Relaxed structures from a DFT study of atomic Mo adsorbed on Si-terminated tetragonal MoSi2(112) precovered with 12.1 F per nm²

They can include metastable forms and reference structures, such as a clean host or a free molecule. Learned potentials proposed many of the starting structures, and made any amorphous part.

A slab (F15Mo25Si60), relaxed in rev-vdW-DF2 with the first 48 atoms held:
100
Lattice="12.8556 0 0 -3.222 9.6417 0 0 0 25" pbc="T T F"
Si 3.178 3.18 6
Si 9.606 3.18 6
Si -0.039 6.394 6
Si 6.389 6.394 6
Si 3.172 9.608 6
Si 9.6 9.608 6
Si 5.609 2.397 6.673
Si 12.036 2.397 6.673
Si 2.392 5.611 6.673
Si 8.82 5.611 6.673
Si -0.825 8.825 6.673
Si 5.603 8.825 6.673
Mo 1.581 1.583 7.321
Mo 8.009 1.583 7.321
Mo 4.793 4.797 7.321
Mo 11.22 4.797 7.321
Mo 1.576 8.011 7.321
Mo 8.004 8.011 7.321
Si 3.982 0.769 7.968
Si 10.41 0.769 7.968
Si 0.765 3.983 7.968
Si 7.193 3.983 7.968
Si 3.977 7.197 7.968
Si 10.404 7.197 7.968
Si 3.196 3.199 8.641
Si 9.624 3.199 8.641
Si -0.02 6.413 8.641
Si 6.407 6.413 8.641
Si 3.191 9.627 8.641
Si 9.619 9.627 8.641
Mo 5.597 2.385 9.289
Mo 12.024 2.385 9.289
Mo 2.38 5.599 9.289
Mo 8.808 5.599 9.289
Mo -0.836 8.813 9.289
Mo 5.591 8.813 9.289
Si 1.57 1.571 9.937
Si 7.997 1.571 9.937
Si 4.781 4.785 9.937
Si 11.209 4.785 9.937
Si 1.564 7.999 9.937
Si 7.992 7.999 9.937
Si 4 0.787 10.609
Si 10.428 0.787 10.609
Si 0.784 4.001 10.609
Si 7.212 4.001 10.609
Si 3.995 7.215 10.609
Si 10.423 7.215 10.609
Mo 3.19 3.174 11.23
Mo 9.626 3.182 11.235
Mo -0.055 6.39 11.248
Mo 9.61 9.627 11.211
Mo 6.407 6.415 11.341
Mo 3.176 9.633 11.257
Si -0.785 2.351 11.929
Si 8.803 5.584 11.927
Si 5.613 2.382 11.951
Si 2.388 5.611 11.963
Si -0.895 8.834 11.996
Si 5.554 8.805 12.017
Si 8.038 8.069 12.441
Si 1.655 1.619 12.544
Si 11.239 4.798 12.539
Si 8.016 1.594 12.629
Si 4.779 4.735 12.586
Si 1.591 8.049 12.611
Mo 3.922 7.227 13.132
Mo 4.039 0.796 13.151
Mo 10.491 0.808 13.196
Mo 0.799 4.002 13.224
Mo 7.275 4.016 13.165
Mo 10.372 7.232 13.216
Si 9.735 3.189 13.801
Si 3.199 3.292 13.775
Si 0.109 6.42 13.785
Si 3.261 9.602 13.868
Si 6.41 6.16 13.972
Si 8.912 8.951 14.483
Si -0.673 2.169 14.569
Si 9.071 5.407 14.583
Si 5.045 2.106 14.939
F 4.967 6.465 14.867
Si 8.796 0.492 15.03
Mo -1.432 4.734 14.972
F 7.166 7.163 15.034
Si -1.075 8.066 15.004
F -0.211 9.502 15.044
F 6.324 3.146 15.103
F 0.57 1.293 15.27
Si 1.565 4.584 15.572
F 2.504 5.877 15.805
F 8.488 1.75 16.018
F 11.661 2.8 16.095
F 8.832 8.842 16.089
F 5.49 8.93 16.093
F 8.808 5.427 16.201
F 4.739 1.821 16.475
F 0.216 5.052 16.494
F 2.148 3.483 16.586
F -1.143 7.777 16.575

A slab (F15Mo25Si60), relaxed in rev-vdW-DF2 with the first 48 atoms held:
100
Lattice="12.8556 0 0 -3.222 9.6417 0 0 0 25" pbc="T T F"
Si 3.178 3.18 6
Si 9.606 3.18 6
Si -0.039 6.394 6
Si 6.389 6.394 6
Si 3.172 9.608 6
Si 9.6 9.608 6
Si 5.609 2.397 6.673
Si 12.036 2.397 6.673
Si 2.392 5.611 6.673
Si 8.82 5.611 6.673
Si -0.825 8.825 6.673
Si 5.603 8.825 6.673
Mo 1.581 1.583 7.321
Mo 8.009 1.583 7.321
Mo 4.793 4.797 7.321
Mo 11.22 4.797 7.321
Mo 1.576 8.011 7.321
Mo 8.004 8.011 7.321
Si 3.982 0.769 7.968
Si 10.41 0.769 7.968
Si 0.765 3.983 7.968
Si 7.193 3.983 7.968
Si 3.977 7.197 7.968
Si 10.404 7.197 7.968
Si 3.196 3.199 8.641
Si 9.624 3.199 8.641
Si -0.02 6.413 8.641
Si 6.407 6.413 8.641
Si 3.191 9.627 8.641
Si 9.619 9.627 8.641
Mo 5.597 2.385 9.289
Mo 12.024 2.385 9.289
Mo 2.38 5.599 9.289
Mo 8.808 5.599 9.289
Mo -0.836 8.813 9.289
Mo 5.591 8.813 9.289
Si 1.57 1.571 9.937
Si 7.997 1.571 9.937
Si 4.781 4.785 9.937
Si 11.209 4.785 9.937
Si 1.564 7.999 9.937
Si 7.992 7.999 9.937
Si 4 0.787 10.609
Si 10.428 0.787 10.609
Si 0.784 4.001 10.609
Si 7.212 4.001 10.609
Si 3.995 7.215 10.609
Si 10.423 7.215 10.609
Mo 3.192 3.192 11.208
Mo -0.04 6.39 11.225
Mo 6.391 6.386 11.208
Mo 9.602 9.616 11.208
Mo 9.607 3.188 11.276
Mo 3.18 9.631 11.256
Si 5.618 2.373 11.899
Si 12.057 2.352 12.037
Si 2.36 5.62 11.963
Si 8.814 5.598 12.006
Si 5.548 8.786 11.983
Si -0.879 8.859 12.008
Si 1.627 1.638 12.529
Si 4.801 4.793 12.453
Si 7.976 7.999 12.511
Si 8.03 1.619 12.675
Si -1.609 4.87 12.669
Si 1.559 7.998 12.71
Mo 4.057 0.844 13.14
Mo 10.416 0.779 13.198
Mo 0.853 4.045 13.237
Mo 7.185 3.994 13.239
Mo 4.021 7.115 13.189
Mo -2.423 7.331 13.214
Si 3.224 3.242 13.745
Si 9.588 3.419 13.816
Si 6.554 6.406 13.754
Si -0.046 6.469 13.778
Si 3.189 9.561 13.784
Si 5.521 2.566 14.549
Si 8.715 8.922 14.515
Mo 4.683 5.069 14.828
Si 8.669 0.058 14.903
Si 11.213 2.122 15.03
F -0.213 2.987 15.074
Si -1.403 8.713 15.098
F 0.094 9.476 15.068
Si 1.769 5.091 15.407
F 2.809 6.465 15.368
F 1.019 0.481 15.462
Si 7.719 4.603 15.646
F 5.539 8.295 15.74
F 8.691 5.867 15.907
F 8.309 1.041 16.123
F 5.563 2.128 16.111
F 8.465 8.6 16.072
F 2.958 4.305 16.333
F 6.288 5.102 16.442
F -1.324 7.97 16.507
F 10.981 1.998 16.598
F 0.765 5.438 16.603
F 8.222 3.561 16.741

A slab (F15Mo25Si60), relaxed in rev-vdW-DF2 with the first 48 atoms held:
100
Lattice="12.8556 0 0 -3.222 9.6417 0 0 0 25" pbc="T T F"
Si 3.178 3.18 6
Si 9.606 3.18 6
Si -0.039 6.394 6
Si 6.389 6.394 6
Si 3.172 9.608 6
Si 9.6 9.608 6
Si 5.609 2.397 6.673
Si 12.036 2.397 6.673
Si 2.392 5.611 6.673
Si 8.82 5.611 6.673
Si -0.825 8.825 6.673
Si 5.603 8.825 6.673
Mo 1.581 1.583 7.321
Mo 8.009 1.583 7.321
Mo 4.793 4.797 7.321
Mo 11.22 4.797 7.321
Mo 1.576 8.011 7.321
Mo 8.004 8.011 7.321
Si 3.982 0.769 7.968
Si 10.41 0.769 7.968
Si 0.765 3.983 7.968
Si 7.193 3.983 7.968
Si 3.977 7.197 7.968
Si 10.404 7.197 7.968
Si 3.196 3.199 8.641
Si 9.624 3.199 8.641
Si -0.02 6.413 8.641
Si 6.407 6.413 8.641
Si 3.191 9.627 8.641
Si 9.619 9.627 8.641
Mo 5.597 2.385 9.289
Mo 12.024 2.385 9.289
Mo 2.38 5.599 9.289
Mo 8.808 5.599 9.289
Mo -0.836 8.813 9.289
Mo 5.591 8.813 9.289
Si 1.57 1.571 9.937
Si 7.997 1.571 9.937
Si 4.781 4.785 9.937
Si 11.209 4.785 9.937
Si 1.564 7.999 9.937
Si 7.992 7.999 9.937
Si 4 0.787 10.609
Si 10.428 0.787 10.609
Si 0.784 4.001 10.609
Si 7.212 4.001 10.609
Si 3.995 7.215 10.609
Si 10.423 7.215 10.609
Mo 3.192 3.172 11.215
Mo 9.631 3.186 11.234
Mo -0.048 6.39 11.244
Mo 9.606 9.626 11.201
Mo 6.406 0 11.276
Mo 6.398 6.413 11.37
Si -0.775 2.329 11.946
Si 5.627 2.373 11.887
Si 8.798 5.625 11.899
Si 2.372 5.586 11.962
Si -0.895 8.854 12.004
Si 5.56 8.804 12.101
Si 11.234 4.794 12.545
Si 1.545 8.01 12.543
Si 8.062 8.104 12.549
Si 1.653 1.599 12.571
Si 8.072 1.627 12.557
Si 4.743 4.736 12.568
Mo 7.243 3.99 13.147
Mo 3.915 7.208 13.13
Mo 4.082 0.825 13.162
Mo 10.468 0.831 13.208
Mo 0.818 3.961 13.231
Mo 10.4 7.207 13.172
Si 3.162 3.202 13.764
Si 9.633 3.213 13.837
Si 0.152 6.345 13.789
Si 3.046 9.396 13.899
Si 6.39 6.088 14.041
Si 11.918 2.487 14.537
Si 5.509 2.718 14.491
Si 8.99 5.452 14.521
Si 9.172 9.18 14.489
F 0.78 0.644 14.844
F 4.97 6.497 14.913
Si -0.995 8.074 14.949
Mo -1.536 4.891 14.986
F 7.245 7.007 15.105
F -0.022 9.436 15.066
F 7.405 0.529 15.206
Si 9.232 0.556 15.379
Si 1.45 4.41 15.639
F 2.403 5.668 15.967
F 8.856 8.798 16.027
F 5.405 2.64 16.098
F 12.026 2.241 16.152
F 9.153 5.428 16.188
F 9.18 1.832 16.371
F 6.013 8.956 16.377
F -1.105 7.716 16.509
F 2.007 3.232 16.572
F 0.086 4.859 16.556

A slab (F15Mo25Si60), relaxed in rev-vdW-DF2 with the first 48 atoms held:
100
Lattice="12.8556 0 0 -3.222 9.6417 0 0 0 25" pbc="T T F"
Si 3.178 3.18 6
Si 9.606 3.18 6
Si -0.039 6.394 6
Si 6.389 6.394 6
Si 3.172 9.608 6
Si 9.6 9.608 6
Si 5.609 2.397 6.673
Si 12.036 2.397 6.673
Si 2.392 5.611 6.673
Si 8.82 5.611 6.673
Si -0.825 8.825 6.673
Si 5.603 8.825 6.673
Mo 1.581 1.583 7.321
Mo 8.009 1.583 7.321
Mo 4.793 4.797 7.321
Mo 11.22 4.797 7.321
Mo 1.576 8.011 7.321
Mo 8.004 8.011 7.321
Si 3.982 0.769 7.968
Si 10.41 0.769 7.968
Si 0.765 3.983 7.968
Si 7.193 3.983 7.968
Si 3.977 7.197 7.968
Si 10.404 7.197 7.968
Si 3.196 3.199 8.641
Si 9.624 3.199 8.641
Si -0.02 6.413 8.641
Si 6.407 6.413 8.641
Si 3.191 9.627 8.641
Si 9.619 9.627 8.641
Mo 5.597 2.385 9.289
Mo 12.024 2.385 9.289
Mo 2.38 5.599 9.289
Mo 8.808 5.599 9.289
Mo -0.836 8.813 9.289
Mo 5.591 8.813 9.289
Si 1.57 1.571 9.937
Si 7.997 1.571 9.937
Si 4.781 4.785 9.937
Si 11.209 4.785 9.937
Si 1.564 7.999 9.937
Si 7.992 7.999 9.937
Si 4 0.787 10.609
Si 10.428 0.787 10.609
Si 0.784 4.001 10.609
Si 7.212 4.001 10.609
Si 3.995 7.215 10.609
Si 10.423 7.215 10.609
Mo 6.395 6.381 11.229
Mo 9.599 9.6 11.236
Mo 3.204 3.195 11.26
Mo 9.594 3.174 11.288
Mo -0.05 6.389 11.261
Mo 3.197 9.628 11.296
Si 5.6 2.398 11.879
Si 2.33 5.599 11.949
Si 5.577 8.798 11.932
Si 12.031 2.321 11.999
Si 8.822 5.587 11.978
Si -0.878 8.862 12.006
Si 4.768 4.829 12.425
Si 8.076 7.931 12.436
Si 1.643 1.613 12.537
Si -1.591 4.822 12.646
Si 1.539 8.025 12.632
Si 7.996 1.637 12.656
Mo 4.013 7.174 13.144
Mo 10.392 0.728 13.227
Mo 4.077 0.85 13.152
Mo 0.834 3.965 13.154
Mo -2.405 7.29 13.24
Mo 7.172 4.093 13.277
Si 3.231 3.26 13.842
Si 9.597 3.337 13.795
Si -0.067 6.485 13.809
Si 3.185 9.533 13.843
Mo 6.294 7.211 14.044
Si 8.87 9.02 14.402
Si 5.72 2.334 14.495
Si 5.215 5.003 14.751
Si 8.597 0.257 14.935
Si 11.241 2.129 15.014
F -0.168 2.964 15.025
Si 1.642 5.389 14.997
F 9.656 6.083 15.119
Si -1.336 8.7 15.081
F 0.17 9.445 15.075
F 2.891 6.452 15.219
F 1.113 0.515 15.35
Si 8.247 5.177 15.278
F 5.592 8.476 15.827
F 7.369 6.465 15.922
F 8.681 8.733 15.988
F 5.664 2.122 16.093
F 8.334 1.249 16.175
F 4.905 4.814 16.326
F 1.307 5.017 16.51
F -1.298 8.025 16.526
F 11.027 2.036 16.587
F 8.539 4.377 16.627

A slab (F15Mo24Si60), relaxed in rev-vdW-DF2 with the first 48 atoms held:
99
Lattice="12.8556 0 0 -3.222 9.6417 0 0 0 25" pbc="T T F"
Si 3.178 3.18 6
Si 9.606 3.18 6
Si -0.039 6.394 6
Si 6.389 6.394 6
Si 3.172 9.608 6
Si 9.6 9.608 6
Si 5.609 2.397 6.673
Si 12.036 2.397 6.673
Si 2.392 5.611 6.673
Si 8.82 5.611 6.673
Si -0.825 8.825 6.673
Si 5.603 8.825 6.673
Mo 1.581 1.583 7.321
Mo 8.009 1.583 7.321
Mo 4.793 4.797 7.321
Mo 11.22 4.797 7.321
Mo 1.576 8.011 7.321
Mo 8.004 8.011 7.321
Si 3.982 0.769 7.968
Si 10.41 0.769 7.968
Si 0.765 3.983 7.968
Si 7.193 3.983 7.968
Si 3.977 7.197 7.968
Si 10.404 7.197 7.968
Si 3.196 3.199 8.641
Si 9.624 3.199 8.641
Si -0.02 6.413 8.641
Si 6.407 6.413 8.641
Si 3.191 9.627 8.641
Si 9.619 9.627 8.641
Mo 5.597 2.385 9.289
Mo 12.024 2.385 9.289
Mo 2.38 5.599 9.289
Mo 8.808 5.599 9.289
Mo -0.836 8.813 9.289
Mo 5.591 8.813 9.289
Si 1.57 1.571 9.937
Si 7.997 1.571 9.937
Si 4.781 4.785 9.937
Si 11.209 4.785 9.937
Si 1.564 7.999 9.937
Si 7.992 7.999 9.937
Si 4 0.787 10.609
Si 10.428 0.787 10.609
Si 0.784 4.001 10.609
Si 7.212 4.001 10.609
Si 3.995 7.215 10.609
Si 10.423 7.215 10.609
Mo 6.397 6.397 11.185
Mo 3.182 9.626 11.249
Mo 9.601 9.604 11.22
Mo 3.214 3.21 11.276
Mo 9.603 3.172 11.265
Mo -0.045 6.39 11.269
Si 5.582 2.405 11.897
Si 5.578 8.761 11.918
Si 12.041 2.345 11.988
Si 2.375 5.618 11.966
Si 8.758 5.599 12.02
Si -0.894 8.857 12.016
Si 8.003 7.995 12.435
Si 1.641 1.608 12.524
Si 4.821 4.934 12.453
Si 8.018 1.61 12.642
Si -1.607 4.813 12.648
Si 1.578 7.993 12.609
Mo 4.061 0.801 13.145
Mo 10.414 0.739 13.175
Mo 0.854 3.976 13.169
Mo 3.989 7.239 13.151
Mo 10.404 7.295 13.248
Mo 7.2 3.955 13.256
Si 3.195 9.515 13.748
Si 9.594 3.308 13.791
Si -0.089 6.48 13.811
Si 3.226 3.163 13.852
Si 8.838 9.022 14.404
Si 6.022 2.043 14.517
Si 5.201 4.395 14.699
Si 5.531 9.321 14.7
F 5.504 7.624 14.83
Si 11.244 2.12 14.996
F -0.166 2.959 15.036
Si 1.684 5.431 14.953
F 9.588 6.083 15.065
F 3.013 6.435 15.091
Si -1.377 8.684 15.089
F 0.139 9.412 15.061
Si 8.169 5.171 15.283
F 1.086 0.495 15.396
F 7.327 6.315 16.018
F 8.589 8.693 15.965
F 5.979 1.909 16.135
F 8.526 0.064 16.238
F 4.982 4.918 16.193
F 8.609 4.223 16.505
F 1.416 5.14 16.498
F -1.322 7.991 16.524
F 10.986 1.996 16.559
